Relaxed point defects in Ca5MnO6 (C2/m)

Each is one defect in a periodic cell, named by the atoms that it adds and removes. Nearby atoms may have rearranged, and its site needn't be the most stable one. Unless it was free, the lattice is the bulk crystal's, which may come from another functional.

One O vacancy (Ca40Mn8O47), relaxed in r2SCANh:
95
Lattice="6.7425 5.018 5.4605 -3.8487 0 10.924 6.7425 -8.3634 5.4606" pbc="T T T"
O 2.913 -1.674 4.083
O 2.909 1.671 4.08
Ca 1.261 -0.001 4.572
Ca 6.741 -5.023 5.467
Ca 6.741 -1.672 5.458
Ca -1.925 0 5.463
Ca 6.741 1.676 5.465
O 5.14 -6.69 5.936
O 5.141 3.345 5.936
O 5.15 -3.346 5.954
O 5.148 0 5.955
Ca 3.557 -5.019 6.389
Ca 3.564 -1.676 6.396
Ca 3.561 1.676 6.393
O 1.908 -3.345 6.84
O 1.908 0 6.843
Ca 8.959 -3.332 7.283
Ca 0.291 -1.675 7.297
Ca 8.96 -0.012 7.283
O 7.316 -4.986 7.749
O 7.31 -1.672 7.75
O -1.364 -0.001 7.76
O 7.317 1.642 7.75
Mn 5.759 -6.704 8.199
Mn 5.791 -3.349 8.189
Mn 5.791 0.001 8.188
Mn 5.762 3.36 8.198
O 4.258 -5.029 8.629
O 4.255 -1.672 8.631
O 4.257 1.684 8.631
Ca 2.606 -3.346 9.097
Ca 2.605 0 9.099
Ca 2.595 3.346 9.1
O 9.653 -3.345 9.541
O 9.655 0.001 9.542
O 0.991 -1.673 9.551
O 0.985 1.671 9.553
Ca 7.996 -5.022 9.988
Ca 8.001 -1.673 9.991
Ca -0.669 -0.001 10
Ca 7.998 1.676 9.988
O 6.41 -3.345 10.427
O 6.41 0 10.428
O 6.411 -6.691 10.451
O 6.412 3.345 10.452
Ca 4.819 -5.018 10.923
Ca 4.821 -1.673 10.921
Ca 4.821 1.673 10.923
O 3.227 -6.689 11.421
O 3.229 -3.345 11.416
O 3.228 0 11.417
O 3.226 3.343 11.423
Ca 1.639 -5.019 11.852
Ca 10.301 -3.345 11.851
Ca 1.646 -1.673 11.853
Ca 1.644 1.671 11.853
O 8.646 -5.02 12.299
O -0.008 -3.354 12.298
O 8.645 -1.671 12.296
O -0.024 -0.001 12.304
Ca 7.035 -3.345 12.744
Ca -1.591 -1.728 12.74
Ca 7.035 0 12.744
Ca 7.031 -6.689 12.756
O 5.381 -5.017 13.215
O 5.383 -1.672 13.213
O 5.382 1.672 13.216
Mn 3.857 -6.685 13.646
Mn 3.858 3.34 13.645
Mn 3.858 -3.346 13.656
Mn 3.857 0 13.658
O 2.332 -5.019 14.092
O 10.954 -3.345 14.105
O 2.329 -1.673 14.092
O 2.33 1.673 14.092
Ca 0.686 -3.352 14.566
Ca 9.336 -1.672 14.558
Ca 0.674 0 14.56
Ca 0.678 3.348 14.56
O 7.722 -3.345 15.006
O 7.729 0.003 15.005
Ca 6.075 -5.012 15.447
Ca 6.075 -1.672 15.449
Ca 6.079 1.667 15.447
O 4.487 -6.691 15.895
O 4.485 -3.344 15.886
O 4.485 0 15.886
O 4.489 3.344 15.895
Ca 8.38 -3.343 17.31
O 6.731 -5.01 17.756
O 6.728 -1.671 17.755
Ca 5.149 -6.638 18.199
O 9.069 -3.345 19.548
Ca 7.416 -1.67 20.015
Ca 9.623 -3.345 21.808
